Relaxed surfaces of Ra4TiO6 (Amm2)

Miller indices refer to the conventional cell with roughly a = 25.2 Å, b = 5.8 Å, c = 5.8 Å. A slab's termination, or an adsorbate's site, needn't be the most stable one. Unless it was free, the lattice is the bulk crystal's, which may come from another functional.

A (113) slab (72 O, 48 Ra and 12 Ti atoms), relaxed in r2SCAN with the first 55 atoms held:
132
Lattice="9.1376 0 0 3.6588 25.198 0 0 0 28.16" pbc="T T F"
O 4.49 2.035 11.842
Ra 9.139 3.987 11.894
Ra 6.396 18.266 12.026
Ra 9.135 9.694 12.322
O 6.372 21.157 12.31
Ti 6.432 23.1 12.272
O 9.143 12.533 12.505
O 10.978 23.081 12.488
Ti 2.773 1.979 12.569
O 6.374 25.126 12.593
Ra 9.135 15.37 12.736
O 7.319 1.966 12.786
O 2.713 3.896 12.889
O 9.141 18.145 12.92
Ra 2.737 6.798 13.027
Ra 9.139 21.078 13.141
O 2.736 9.599 13.236
Ra 2.736 12.465 13.443
O 4.49 23.017 13.372
Ra 9.141 25.065 13.425
O 0.831 1.902 13.67
Ra 5.48 3.854 13.722
O 2.736 15.331 13.654
O 5.482 6.788 13.929
Ra 2.737 18.133 13.854
Ra 5.476 9.56 14.15
O 11.85 21.024 14.138
Ti 11.911 22.967 14.099
O 5.484 12.4 14.333
O 7.319 22.948 14.316
Ti 8.252 1.846 14.397
O 11.853 24.993 14.421
O 3.66 1.833 14.613
Ra 5.476 15.237 14.564
O 8.192 3.762 14.717
O 5.482 18.012 14.748
Ra 8.216 6.664 14.855
Ra 5.48 20.944 14.968
O 8.215 9.465 15.064
O 9.969 22.884 15.2
Ra 8.215 12.332 15.271
Ra 5.482 24.932 15.253
O 6.31 1.769 15.497
Ra 1.821 3.721 15.55
O 8.215 15.198 15.482
Ra 8.216 18 15.682
O 1.823 6.655 15.757
Ti 8.252 22.833 15.927
Ra 1.817 9.427 15.978
O 8.192 20.891 15.966
O 3.66 22.815 16.143
Ti 4.593 1.713 16.225
O 1.825 12.267 16.161
O 8.194 24.859 16.249
O 10.961 17.878 16.575
Ra 4.843 13.22 8.026
O 4.96 15.642 8.432
Ra 4.868 18.177 8.354
Ra 7.551 10.171 8.675
O 7.218 12.668 8.942
O 8.912 23.323 8.9
O 5.286 2.328 9.205
Ra 7.603 15.639 9.153
Ra 1.222 7.316 9.319
O 7.173 18.278 9.417
O 9.934 9.877 9.634
Ra 7.425 21.423 9.553
O 11.692 23.227 9.746
Ra 3.738 0.168 9.753
Ra 10.087 12.773 9.904
O 8.073 2.361 10.113
Ra 3.74 4.039 10.12
O 3.684 12.69 10.234
O 10.111 15.365 10.216
Ra 10.013 18.515 10.301
Ti 10.039 23.36 10.309
O 3.491 7.263 10.399
O 9.857 21.048 10.504
Ti 6.411 2.165 10.618
O 3.706 18.239 10.599
O 5.605 23.19 10.643
O 6.298 0.088 10.707
Ra 3.731 9.877 10.694
O 6.467 9.84 10.857
Ra 3.634 15.536 10.924
O 1.935 2.165 10.953
O 6.177 4.235 11.13
Ra 3.59 21.401 11.207
Ra 6.339 6.817 11.333
Ra 9.109 0.071 11.365
O 9.17 7.011 11.45
O 6.556 15.372 11.527
O 8.152 23.148 11.568
Ra 6.439 12.65 11.737
O 9.102 1.676 16.376
O 4.709 9.503 16.474
Ra 11.017 15.094 16.467
O 4.521 3.55 16.629
Ra 10.951 20.738 16.849
Ra 4.568 6.663 16.857
O 4.598 15.143 17.014
Ra 10.959 24.788 16.995
O 7.347 6.427 17.138
Ra 4.428 12.051 17.179
O 6.341 22.744 17.166
Ra 7.259 3.67 17.434
O 2.604 1.51 17.476
O 6.943 12.413 17.514
Ra 4.466 17.961 17.575
Ra 7.384 9.435 17.786
Ti 4.456 22.698 17.751
O 6.974 17.807 17.93
O 4.649 20.786 17.861
O 9.124 22.72 17.928
Ti 0.75 1.585 18.012
O 9.729 8.871 18.113
Ra 7.031 14.991 18.05
O 5.465 1.44 18.247
O 4.571 24.589 18.212
O 0.884 3.353 18.383
Ra 10.034 6.426 18.546
Ra 7.356 20.53 18.63
O 3.337 5.826 18.842
O 11.831 22.524 18.781
Ra 7.221 24.637 18.832
O 8.209 1.435 19.072
Ra 3.628 3.42 19.342
Ti 10.14 22.755 19.492
Ti 6.506 1.164 19.763
O 9.792 24.515 20.112
O 9.408 21.386 20.262
O 5.851 2.392 20.769

A (013) slab (72 O, 48 Ra and 12 Ti atoms), relaxed in r2SCAN with the first 52 atoms held:
132
Lattice="9.1376 0 0 0 25.1313 0 0 0 26.9155" pbc="T T F"
Ra 6.396 6.883 11.515
Ra 6.395 12.566 11.517
Ra 6.396 18.248 11.515
O 6.374 0 11.582
O 1.84 2.047 11.625
O 6.372 3.979 11.588
O 6.372 21.153 11.588
O 1.84 23.084 11.625
Ra 0.003 0 12.416
Ra 0.001 3.998 12.422
O 0.003 6.939 12.415
Ra 9.135 9.72 12.434
O 0.005 12.566 12.41
Ra 9.135 15.411 12.434
O 0.003 18.192 12.415
Ra 0.001 21.133 12.422
O 4.49 2.047 12.511
O 4.49 23.084 12.511
Ti 2.773 2.044 13.241
Ti 2.773 23.087 13.241
Ra 2.737 6.883 13.348
Ra 2.737 18.248 13.348
O 2.715 0 13.414
O 2.713 3.979 13.421
O 2.736 9.692 13.352
Ra 2.736 12.566 13.35
O 2.736 15.44 13.352
O 2.713 21.153 13.421
O 7.319 2.047 13.458
O 7.319 23.084 13.458
Ra 5.482 0 14.248
O 5.482 6.939 14.248
O 5.484 12.566 14.242
O 5.482 18.192 14.248
O 0.831 2.047 14.344
Ra 5.48 3.998 14.254
Ra 5.476 9.72 14.266
Ra 5.476 15.411 14.266
Ra 5.48 21.133 14.254
O 0.831 23.084 14.344
Ti 8.252 2.044 15.073
Ti 8.252 23.087 15.073
O 8.194 0 15.247
Ra 8.216 6.883 15.18
O 8.215 9.692 15.184
Ra 8.215 12.566 15.183
O 8.215 15.44 15.184
Ra 8.216 18.248 15.18
O 3.66 2.047 15.29
O 8.192 3.979 15.253
O 8.192 21.153 15.253
O 3.66 23.084 15.29
O 8.834 2.145 8.042
Ra 7.343 0.094 8.839
Ra 7.375 4.139 8.803
O 2.53 2.131 8.884
Ra 7.54 9.673 8.855
Ra 7.534 15.348 8.854
Ra 7.372 21.03 8.883
O 2.588 23.014 8.97
O 7.636 7.005 9.189
O 7.651 12.73 9.182
O 7.6 18.495 9.221
Ti 0.859 2.18 9.418
O 0.738 24.977 9.644
O 0.676 21.208 9.677
O 5.621 2.071 9.774
O 0.732 4.08 9.791
Ra 0.992 6.866 9.762
Ra 0.987 12.555 9.753
Ra 0.967 18.275 9.762
Ti 1.096 23.121 9.845
O 5.578 23.064 9.799
O 0.815 9.735 9.869
O 0.809 15.47 9.862
Ra 3.655 0.092 10.329
Ra 3.606 3.91 10.497
Ra 3.724 21.16 10.537
O 8.13 23.102 10.613
O 8.152 2.015 10.722
Ra 3.606 9.719 10.695
Ra 3.6 15.423 10.692
O 3.55 7.037 10.974
O 3.55 12.614 10.979
O 3.527 18.187 10.954
O 6.377 9.719 11.177
O 6.374 15.431 11.168
Ti 6.438 2.068 11.421
Ti 6.417 23.122 11.407
Ra 1.939 25.079 16.035
Ra 1.836 4.028 16.099
Ra 1.877 21.147 16.084
O 6.388 23.086 16.141
Ra 1.856 9.722 16.216
Ra 1.848 15.388 16.205
O 6.368 2.092 16.294
O 1.829 6.911 16.647
O 1.816 12.542 16.579
O 1.842 18.162 16.633
O 4.634 9.748 16.705
O 4.631 15.346 16.698
Ti 4.484 2.084 16.895
Ra 4.585 12.56 16.913
O 4.65 20.945 16.95
Ra 4.63 6.799 16.966
Ra 4.647 18.266 16.953
O 0.014 2.024 17.095
O 4.697 4.101 17.111
O 0.047 23.126 17.135
Ti 4.642 22.806 17.17
O 4.585 0.323 17.267
O 7.461 6.902 17.733
O 7.38 12.526 17.721
O 7.448 18.101 17.737
Ra 7.163 9.738 17.836
Ra 7.163 15.365 17.848
O 2.695 2.252 17.945
Ra 7.354 3.977 17.927
O 2.752 22.959 17.932
Ra 7.17 25.049 17.879
Ra 7.403 21.195 18.044
O 0.533 9.682 18.547
O 0.538 15.388 18.544
Ti 1.038 1.863 18.627
O 5.589 22.948 18.655
Ti 1.103 23.287 18.657
Ra 0.616 12.554 18.843
Ra 0.638 7.148 18.906
Ra 0.637 17.944 18.882
O 0.785 0.013 19.081
O 0.322 3.203 19.514
O 0.453 21.922 19.534

A (013) slab (72 O, 48 Ra and 12 Ti atoms), relaxed in r2SCAN with the first 52 atoms held:
132
Lattice="9.1376 0 0 0 25.1313 0 0 0 26.8784" pbc="T T F"
Ra 6.396 6.883 11.515
Ra 6.395 12.566 11.517
Ra 6.396 18.248 11.515
O 6.374 0 11.582
O 1.84 2.047 11.625
O 6.372 3.979 11.588
O 6.372 21.153 11.588
O 1.84 23.084 11.625
Ra 0.003 0 12.416
Ra 0.001 3.998 12.422
O 0.003 6.939 12.415
Ra 9.135 9.72 12.434
O 0.005 12.566 12.41
Ra 9.135 15.411 12.434
O 0.003 18.192 12.415
Ra 0.001 21.133 12.422
O 4.49 2.047 12.511
O 4.49 23.084 12.511
Ti 2.773 2.044 13.241
Ti 2.773 23.087 13.241
Ra 2.737 6.883 13.348
Ra 2.737 18.248 13.348
O 2.715 0 13.414
O 2.713 3.979 13.421
O 2.736 9.692 13.352
Ra 2.736 12.566 13.35
O 2.736 15.44 13.352
O 2.713 21.153 13.421
O 7.319 2.047 13.458
O 7.319 23.084 13.458
Ra 5.482 0 14.248
O 5.482 6.939 14.248
O 5.484 12.566 14.242
O 5.482 18.192 14.248
O 0.831 2.047 14.344
Ra 5.48 3.998 14.254
Ra 5.476 9.72 14.266
Ra 5.476 15.411 14.266
Ra 5.48 21.133 14.254
O 0.831 23.084 14.344
Ti 8.252 2.044 15.073
Ti 8.252 23.087 15.073
O 8.194 0 15.247
Ra 8.216 6.883 15.18
O 8.215 9.692 15.184
Ra 8.215 12.566 15.183
O 8.215 15.44 15.184
Ra 8.216 18.248 15.18
O 3.66 2.047 15.29
O 8.192 3.979 15.253
O 8.192 21.153 15.253
O 3.66 23.084 15.29
O 8.833 2.155 8.013
O 8.833 22.976 8.013
Ra 7.382 0 8.607
Ra 7.402 4.104 8.812
Ra 7.402 21.028 8.812
O 2.509 2.116 8.864
Ra 7.543 9.713 8.901
Ra 7.543 15.418 8.901
O 2.509 23.015 8.864
O 7.635 7.067 9.233
O 7.64 12.566 9.224
O 7.635 18.064 9.233
Ti 0.83 2.048 9.398
Ti 0.83 23.083 9.398
O 0.726 0 9.689
O 5.583 2.082 9.737
Ra 0.979 6.82 9.739
Ra 0.982 12.566 9.721
Ra 0.979 18.311 9.739
O 5.583 23.049 9.737
O 0.719 4.083 9.836
O 0.719 21.048 9.836
O 0.838 9.748 9.906
O 0.838 15.384 9.906
Ra 3.547 0 10.211
Ra 3.57 3.864 10.419
Ra 3.57 21.267 10.419
O 8.133 2.036 10.722
Ra 3.592 9.718 10.661
Ra 3.592 15.413 10.661
O 8.133 23.096 10.722
O 3.527 7.079 11.027
O 3.542 12.566 11.03
O 3.527 18.052 11.027
Ti 6.414 2.018 11.334
O 6.372 9.715 11.337
O 6.372 15.416 11.337
Ti 6.414 23.113 11.334
Ra 1.82 0 15.958
Ra 1.834 4.038 16.066
Ra 1.834 21.094 16.066
Ra 1.84 9.737 16.181
Ra 1.84 15.394 16.181
O 6.318 1.998 16.386
O 6.318 23.133 16.386
O 1.84 12.566 16.649
O 1.841 6.888 16.704
O 1.841 18.244 16.704
O 4.604 9.645 16.774
O 4.604 15.487 16.774
Ti 4.445 2.036 16.903
Ra 4.61 6.885 16.914
Ra 4.577 12.566 16.872
Ra 4.61 18.247 16.914
Ti 4.445 23.096 16.903
O 9.124 1.989 17.128
O 9.124 23.143 17.128
O 4.569 0 17.244
O 4.633 3.893 17.197
O 4.633 21.238 17.197
O 7.345 12.566 17.738
Ra 7.234 0 17.833
O 7.442 6.851 17.759
Ra 7.163 9.76 17.814
Ra 7.163 15.371 17.814
O 7.442 18.28 17.759
Ra 7.339 4.005 17.927
Ra 7.339 21.126 17.927
O 2.699 2.074 17.951
O 2.699 23.057 17.951
O 0.515 9.704 18.547
O 0.515 15.428 18.547
Ti 1.023 1.832 18.651
Ti 1.023 23.299 18.651
Ra 0.633 7.184 18.924
Ra 0.606 12.566 18.862
Ra 0.633 17.948 18.924
O 0.677 0 19.136
O 0.353 3.204 19.513
O 0.353 21.927 19.513

A (013) slab (72 O, 48 Ra and 12 Ti atoms), relaxed in r2SCAN with the first 56 atoms held:
132
Lattice="9.1376 0 0 0 25.1313 0 0 0 26.9886" pbc="T T F"
Ti 2.773 2.044 11.518
Ti 2.773 23.087 11.518
Ra 2.737 6.883 11.625
O 2.736 9.692 11.629
Ra 2.736 12.566 11.628
O 2.736 15.44 11.629
Ra 2.737 18.248 11.625
O 2.715 0 11.692
O 7.319 2.047 11.735
O 2.713 3.979 11.698
O 2.713 21.153 11.698
O 7.319 23.084 11.735
Ra 5.482 0 12.526
Ra 5.48 3.998 12.532
O 5.482 6.939 12.525
Ra 5.476 9.72 12.544
O 5.484 12.566 12.52
Ra 5.476 15.411 12.544
O 5.482 18.192 12.525
Ra 5.48 21.133 12.532
O 0.831 2.047 12.622
O 0.831 23.084 12.622
Ti 8.252 2.044 13.351
Ti 8.252 23.087 13.351
O 8.194 0 13.524
O 8.192 3.979 13.531
Ra 8.216 6.883 13.458
O 8.215 9.692 13.462
Ra 8.215 12.566 13.46
O 8.215 15.44 13.462
Ra 8.216 18.248 13.458
O 8.192 21.153 13.531
O 3.66 2.047 13.568
O 3.66 23.084 13.568
Ra 1.823 0 14.358
Ra 1.821 3.998 14.365
O 1.823 6.939 14.358
Ra 1.817 9.72 14.376
O 1.825 12.566 14.352
Ra 1.817 15.411 14.376
O 1.823 18.192 14.358
Ra 1.821 21.133 14.365
O 6.31 2.047 14.454
O 6.31 23.084 14.454
Ti 4.593 2.044 15.184
Ti 4.593 23.087 15.184
Ra 4.557 6.883 15.29
O 4.556 9.692 15.294
Ra 4.556 12.566 15.293
O 4.556 15.44 15.294
Ra 4.557 18.248 15.29
O 4.535 0 15.357
O 0.001 2.047 15.401
O 4.533 3.979 15.363
O 4.533 21.153 15.363
O 0.001 23.084 15.401
Ra 1.211 7.289 7.918
Ra 1.211 17.843 7.918
Ra 1.213 12.566 7.977
O 5.208 2.106 8.129
O 5.208 23.025 8.129
O 1.297 9.759 8.266
O 1.297 15.373 8.266
Ra 3.697 0 8.815
Ra 3.727 3.975 8.934
Ra 3.727 21.156 8.934
O 8.006 2.117 8.976
O 3.519 7.016 9.041
Ra 3.841 9.774 8.997
Ra 3.841 15.357 8.997
O 3.519 18.116 9.041
O 8.006 23.014 8.976
O 3.586 12.566 9.074
Ti 6.338 2.016 9.522
Ti 6.338 23.115 9.522
O 6.234 0 9.814
O 1.935 2.081 9.895
O 6.181 4.131 9.918
Ra 6.353 6.832 9.866
Ra 6.389 12.566 9.892
Ra 6.353 18.3 9.866
O 6.181 21 9.918
O 1.935 23.05 9.895
O 0.013 6.949 10.123
O 6.367 9.769 10.061
O 6.367 15.363 10.061
O 0.013 18.182 10.123
O 0.022 12.566 10.262
Ra 9.072 0 10.404
Ra 9.056 3.857 10.543
Ra 9.056 21.274 10.543
Ra 9.104 9.749 10.619
Ra 9.104 15.383 10.619
O 4.482 2.047 10.836
O 4.482 23.085 10.836
O 7.437 6.984 15.847
O 7.421 12.566 15.849
O 7.437 18.148 15.847
Ra 7.311 0 16.096
Ra 7.359 9.709 16.076
Ra 7.359 15.422 16.076
Ra 7.302 4.061 16.181
Ra 7.302 21.07 16.181
O 2.659 2.011 16.483
O 2.659 23.12 16.483
Ti 0.785 2.052 17.019
O 1 9.68 16.967
O 1 15.451 16.967
Ti 0.785 23.08 17.019
Ra 0.846 6.84 17.089
Ra 0.822 12.566 17.075
Ra 0.846 18.291 17.089
O 5.463 2.001 17.188
O 5.463 23.13 17.188
O 0.906 0 17.34
O 0.97 3.906 17.279
O 0.97 21.225 17.279
O 3.345 6.97 17.589
O 3.309 12.566 17.591
O 3.345 18.162 17.589
Ra 3.431 9.705 17.871
Ra 3.431 15.426 17.871
Ra 3.561 0 17.95
Ra 3.7 4.124 18.047
Ra 3.7 21.007 18.047
O 8.176 2.099 18.052
O 8.176 23.033 18.052
Ti 6.476 1.826 18.732
Ti 6.476 23.305 18.732
O 6.141 0 19.185
O 5.733 3.11 19.63
O 5.733 22.022 19.63

A (231) slab (72 O, 48 Ra and 12 Ti atoms), relaxed in r2SCAN with the first 49 atoms held:
132
Lattice="9.163 0 0 1.8402 25.3956 0 0 0 26.6794" pbc="T T F"
Ra 2.757 6.943 11.404
Ra 9.154 0 11.485
O 5.486 12.697 11.483
Ra 8.259 18.453 11.577
O 2.83 4.073 11.846
O 6.538 23.368 11.772
Ra 5.51 9.882 11.901
O 8.263 15.674 11.983
Ti 2.65 2.15 12.066
Ra 1.837 21.439 12.063
O 7.419 2.168 12.176
O 5.492 7.129 12.295
O 2.824 0.135 12.417
Ra 8.261 12.83 12.396
O 1.83 18.529 12.484
Ra 5.498 4.219 12.721
Ti 4.491 23.499 12.654
O 8.263 9.986 12.81
O 9.259 23.513 12.765
Ra 1.849 15.777 12.89
O 1.037 2.287 12.991
O 4.67 21.594 12.991
Ra 8.259 7.206 13.213
Ra 5.492 0.263 13.294
O 1.825 12.96 13.292
Ra 4.597 18.716 13.385
O 2.877 23.631 13.581
O 8.332 4.336 13.655
Ra 1.849 10.145 13.709
O 4.601 15.937 13.791
Ti 8.152 2.413 13.874
Ra 7.339 21.702 13.871
O 3.758 2.431 13.984
O 1.83 7.392 14.104
O 8.325 0.398 14.225
Ra 4.6 13.093 14.204
O 7.332 18.792 14.292
Ra 1.837 4.482 14.529
Ti 9.992 23.762 14.462
O 4.601 10.249 14.618
O 5.598 23.776 14.574
Ra 7.35 16.04 14.699
O 6.538 2.55 14.8
O 10.172 21.857 14.8
Ra 4.597 7.469 15.021
Ra 1.831 0.526 15.102
O 7.326 13.223 15.1
Ra 10.099 18.979 15.194
O 8.378 23.894 15.389
O 1.56 2.429 7.631
Ra 6.678 17.539 7.971
Ra 3.969 9.09 8.331
O 4.379 22.754 8.317
O 5.404 1.807 8.595
Ra 9.173 21.112 8.567
O 6.762 15.14 8.725
Ti 0.747 1.404 8.765
O 2.79 24.948 8.752
Ra 6.594 12.463 8.937
Ra 3.608 3.676 8.974
O 9.002 17.969 8.985
O 4.02 6.788 9.078
Ti 2.921 22.993 9.219
O 7.44 22.954 9.192
O 6.302 9.64 9.306
O 2.523 21.066 9.338
O 8.263 1.913 9.404
Ra 9.323 15.254 9.414
Ra 5.69 25.086 9.389
Ra 6.515 6.546 9.695
O 8.979 12.428 9.84
Ra 2.668 18.314 9.828
O 10.084 23.129 10.016
Ti 6.297 2.001 10.08
O 6.388 3.93 10.134
Ra 9.098 9.594 10.14
O 5.411 18.205 10.057
Ra 5.633 21.252 10.219
O 1.808 1.9 10.295
O 2.704 15.351 10.44
O 2.776 9.784 10.504
O 8.26 25.295 10.587
Ti 8.273 23.444 10.723
O 9.069 7.01 10.818
Ra 2.707 12.61 10.761
Ra 9.091 3.982 10.945
O 3.714 23.224 10.913
O 8.354 21.036 11.04
O 4.582 2.042 11.146
Ra 5.447 15.569 11.091
O 4.557 4.73 15.564
Ra 7.442 10.481 15.568
Ra 3.712 21.912 15.638
O 3.791 19.02 15.701
Ti 4.507 2.623 15.798
O 9.243 2.679 15.756
O 10.131 16.239 15.825
O 4.608 0.739 16.064
O 1.055 10.23 16.114
Ra 10.094 13.48 16.201
O 7.358 7.625 16.418
Ti 6.475 23.847 16.384
O 1.898 24.056 16.373
Ra 7.299 4.652 16.473
Ra 3.768 16.312 16.46
O 6.54 22.034 16.525
O 3.75 13.497 16.634
O 2.841 2.74 16.758
Ra 1.006 7.692 16.762
Ra 6.377 19.278 16.941
Ra 7.3 0.832 16.966
Ra 3.555 10.841 17.185
O 6.437 16.491 17.202
O 1.21 4.823 17.314
O 4.651 24.083 17.305
Ti 0.811 2.942 17.419
O 8.861 19.443 17.444
O 5.418 2.943 17.479
O 3.854 7.723 17.583
Ra 9.207 22.192 17.672
O 6.062 10.65 17.849
Ra 6.427 13.561 17.833
O 7.379 24.328 17.927
Ti 2.895 24.457 17.864
O 1.13 0.938 18.036
Ra 3.709 4.983 18.042
O 8.786 14.218 18.197
Ra 8.905 16.719 18.245
O 8.515 3.08 18.352
Ra 3.904 0.889 18.613
Ra 6.17 8.328 18.572
O 2.172 23.442 19.057

A (110) slab (48 O, 32 Ra and 8 Ti atoms), relaxed in r2SCAN with the first 38 atoms held:
88
Lattice="5.7972 0 0 0 25.7867 0 0 0 28.0055" pbc="T T F"
O 1.342 1.661 11.692
Ra 2.902 21.243 11.7
O 5.713 21.262 11.704
O 2.888 9.445 11.951
Ra 5.788 9.473 11.958
Ti 0.106 23.147 12.137
O 0.016 12.246 12.595
Ra 2.889 12.246 12.595
Ra 2.908 25.14 12.595
O 5.72 25.14 12.595
Ti 0.106 1.345 13.053
O 2.888 15.047 13.239
Ra 5.788 15.02 13.233
Ra 2.902 3.249 13.491
O 5.713 3.23 13.487
O 1.342 22.832 13.498
O 4.241 22.811 13.59
O 0.011 17.73 13.856
Ra 2.892 17.784 13.868
O 2.909 6.115 14.15
Ra 5.791 6.061 14.137
O 1.342 1.035 14.415
O 4.241 1.014 14.507
Ra 0.003 20.596 14.515
O 2.815 20.615 14.519
Ra 2.889 8.826 14.773
O 5.786 8.798 14.766
Ti 3.004 22.5 14.952
O 2.915 11.599 15.41
Ra 5.788 11.599 15.41
Ra 0.01 24.492 15.41
O 2.822 24.492 15.41
Ti 3.004 0.698 15.868
Ra 2.889 14.372 16.048
O 5.786 14.4 16.054
Ra 0.003 2.602 16.306
O 2.815 2.583 16.302
O 4.241 22.185 16.313
O 4.692 24.071 8.179
Ra 5.734 7.692 8.466
O 2.629 22.332 8.721
O 3.168 7.832 8.829
Ra 0.103 21.935 8.882
O 4.552 2.331 9.079
Ra 2.867 10.292 9.229
Ti 3.304 23.925 9.281
O 0.036 10.19 9.352
O 2.856 0.069 9.644
Ra 0.155 0.071 9.719
Ra 5.772 12.946 9.884
O 3.119 13.023 10.076
Ti 3.268 1.984 10.227
Ra 2.886 15.681 10.468
O 2.751 3.759 10.584
O 0.068 15.704 10.639
Ra 0.081 3.949 10.691
O 1.269 23.498 10.769
O 4.276 23.453 10.765
O 0.04 6.791 10.894
Ra 2.916 6.702 11.116
Ra 5.774 18.341 11.212
O 3.048 18.289 11.379
O 4.319 1.656 11.678
O 1.42 22.189 16.327
O 0.15 5.556 16.627
Ra 2.876 5.504 16.793
Ra 0.017 17.143 16.889
O 2.938 17.054 17.112
O 4.168 0.347 17.237
O 1.378 0.393 17.24
Ra 2.979 19.896 17.315
O 2.966 8.141 17.367
O 5.649 20.086 17.422
Ra 5.785 8.165 17.537
Ti 0.37 21.861 17.779
O 0.221 10.823 17.929
Ra 2.874 10.9 18.121
Ra 3.053 23.775 18.286
O 5.755 23.777 18.361
O 2.934 13.655 18.654
Ti 0.406 25.707 18.724
Ra 5.765 13.553 18.777
O 1.653 21.514 18.927
Ra 3.002 1.91 19.124
O 0.27 16.013 19.176
O 5.527 1.513 19.285
Ra 2.836 16.153 19.539
O 1.793 25.561 19.826

A (313) slab (72 O, 48 Ra and 12 Ti atoms), relaxed in r2SCAN with the first 54 atoms held:
132
Lattice="9.1376 0 0 1.839 25.7256 0 0 0 27.9129" pbc="T T F"
Ra 3.66 4.298 11.82
O 6.374 0.18 11.935
Ra 1.84 21.821 11.902
Ti 6.432 2.214 12.203
O 0.916 10.053 12.155
Ra 4.576 18.804 12.19
O 1.84 2.171 12.415
O 3.662 7.172 12.442
O 6.329 23.707 12.406
Ra 7.315 15.837 12.481
Ra 0.003 0.002 12.75
O 6.372 4.066 12.792
Ra 10.054 12.861 12.768
O 4.552 21.626 12.882
Ra 3.656 9.885 13.055
O 7.321 18.558 13.057
Ti 4.612 23.554 13.119
O 4.49 1.981 13.281
Ra 6.396 6.918 13.341
O 9.158 23.505 13.331
O 10.054 15.668 13.384
Ra 9.139 3.906 13.61
O 3.664 12.67 13.639
Ra 7.319 21.429 13.692
O 4.554 25.514 13.726
O 6.395 9.661 13.945
Ti 2.773 1.823 13.993
Ra 10.055 18.413 13.98
O 7.319 1.779 14.206
O 9.141 6.781 14.232
O 2.67 23.316 14.197
Ra 3.656 15.445 14.271
Ra 7.321 25.336 14.54
O 2.713 3.674 14.582
Ra 6.395 12.469 14.558
O 10.03 21.234 14.672
Ra 9.135 9.494 14.845
O 3.662 18.166 14.847
Ti 10.091 23.163 14.91
O 0.831 1.59 15.071
Ra 2.737 6.527 15.132
O 5.499 23.114 15.121
O 6.395 15.277 15.174
Ra 5.48 3.514 15.401
O 9.143 12.279 15.43
Ra 3.66 21.038 15.482
O 10.033 25.123 15.516
O 2.736 9.27 15.736
Ti 8.252 1.431 15.783
Ra 6.396 18.021 15.77
O 3.66 1.387 15.996
O 5.482 6.389 16.023
O 8.149 22.924 15.987
Ra 9.135 15.053 16.061
O 10.723 24.665 8.105
Ra 9.311 22.688 8.444
Ra 3.075 19.559 8.62
O 8.91 3.093 8.928
Ra 5.843 16.738 8.893
O 4.355 24.446 8.906
Ra 7.37 0.918 9.11
Ra 8.519 13.829 9.107
O 2.488 21.766 9.244
Ti 2.726 24.642 9.517
O 5.547 19.133 9.64
Ra 1.849 10.701 9.657
O 2.582 2.968 9.792
O 7.473 24.29 9.759
O 8.204 16.273 9.901
Ra 4.658 7.815 9.95
Ra 5.444 22.418 10.032
O 0.807 0.665 10.097
Ra 7.368 4.678 10.106
O 1.693 13.147 10.145
Ti 0.921 2.801 10.301
O 4.207 10.282 10.371
O 5.596 2.609 10.616
Ra 8.232 19.273 10.607
O 10.024 24.063 10.664
Ra 3.626 0.553 10.755
O 6.953 7.704 10.755
Ra 1.848 16.177 10.849
O 1.96 18.76 10.766
O 4.654 15.975 10.984
O 8.221 21.92 10.994
O 0.701 4.627 11.09
O 7.308 13.051 11.14
Ra 4.574 13.203 11.081
Ti 8.272 24.018 11.362
O 8.13 2.367 11.501
Ra 7.328 10.25 11.548
O 3.671 23.876 11.533
Ra 0.892 7.204 11.868
O 9.323 18.166 16.255
Ra 3.669 24.965 16.263
O 8.182 3.165 16.443
O 2.731 15.064 16.502
O 6.485 20.923 16.538
Ra 2.735 12.127 16.556
O 5.498 11.978 16.728
Ti 6.311 22.781 16.684
Ra 5.449 9.148 16.85
O 1.802 22.773 16.869
O 6.294 1.037 16.987
Ra 8.183 6.227 17.123
O 8.231 8.92 17.179
Ra 1.782 3.167 17.312
Ra 9.115 20.559 17.306
O 1.86 5.795 17.418
O 6.452 24.57 17.447
Ti 4.44 1.016 17.586
Ra 2.766 17.481 17.6
O 5.16 17.125 17.708
O 4.518 22.505 17.654
O 9.141 0.82 17.769
Ra 5.525 14.631 17.888
Ra 9.08 24.53 18.033
O 7.967 14.135 18.069
Ra 8.194 11.647 18.187
O 4.585 2.674 18.266
Ti 2.855 22.517 18.396
Ra 1.759 8.671 18.488
O 1.483 11.139 18.469
O 2.738 0.674 18.591
Ra 4.505 5.715 18.791
O 4.18 8.179 18.803
O 2.249 20.926 18.815
O 6.938 5.074 18.955
Ra 7.296 2.65 19.144
Ti 1.036 0.307 19.236
O 2.48 24.139 19.31
O 0.384 1.367 20.412
